Computed properties of MgLaAgP2 (P3m1)

This crystal was modelled from MgLaAuP2 (P3m1; itself a constructed crystal) by replacing Au by Ag.

Structure relaxed by r2SCAN in the program VASP. Also run on that structure: the hybrid HSE06 (Quantum ESPRESSO). Relaxed separately: PBEsol (VASP).

Computing times, on virtual CPUs of a shared Intel Xeon server
Method | k-points | One run
r2SCAN (VASP) | 7×7×4 | not given
PBEsol (VASP) | 7×7×4 | not given
MVS (VASP) | 7×7×4 | not given
mBJ (VASP) | 7×7×4 | not given
HSE06 (Quantum ESPRESSO) | 4×4×2 | 3.6 min on 8 CPUs
PBE0 (Quantum ESPRESSO) | 4×4×2 | 3.2 min on 8 CPUs
One run is the wall time to compute the 5-atom cell from scratch, at fixed geometry with those k-points, plus any analysis of its bands, orbitals and charges, which differs between methods.

The formation energy's elemental references include orthorhombic P. The thermal expansion is from quasi-harmonic theory to first order, for the perfect crystal. Against 74 measured crystals, r2SCAN's mean coefficient was typically 10% off, and one time in ten 30% or more. PBEsol's was no worse, at 9% and 21%. The phonons were computed in supercells, with k-meshes of their own. The learned potential's expansion is only a rough guide: typically 10% off PBEsol's, and at times a third or more.

The crystal is trigonal (P3m1). Its primitive cell in fractional coordinates:
a, b, c = 4.269, 4.269, 6.986 Å; α, β, γ = 90°, 90°, 120°
Mg 0.3333 0.6667 0.4023
P 0.3333 0.6667 0.7726
P 0.6667 0.3333 0.2683
La 0 0 0.0018
Ag 0.6667 0.3333 0.6539

At 0 K, r2SCAN finds no imaginary vibration at the zone centre.

Method | Band gap (eV) | Formation energy (eV/atom) | Volume per atom (Å³) | Mean linear thermal expansion coefficient at 300 K (10⁻⁶/K)
r2SCAN | 1.01 | −1.050 | 22.05 | 12.2
HSE06 | 1.28 | n/a | n/a | n/a
PBEsol | 0.70 | −0.918 | 21.32 | 11.9

In r2SCAN the gap is indirect; the valence edge is mainly P p and Ag d. PBE0 typically makes a semiconductor's gap 0.5 eV too wide. The hybrid PBE0 in the program Quantum ESPRESSO disagrees on the band gap, giving 1.92 eV.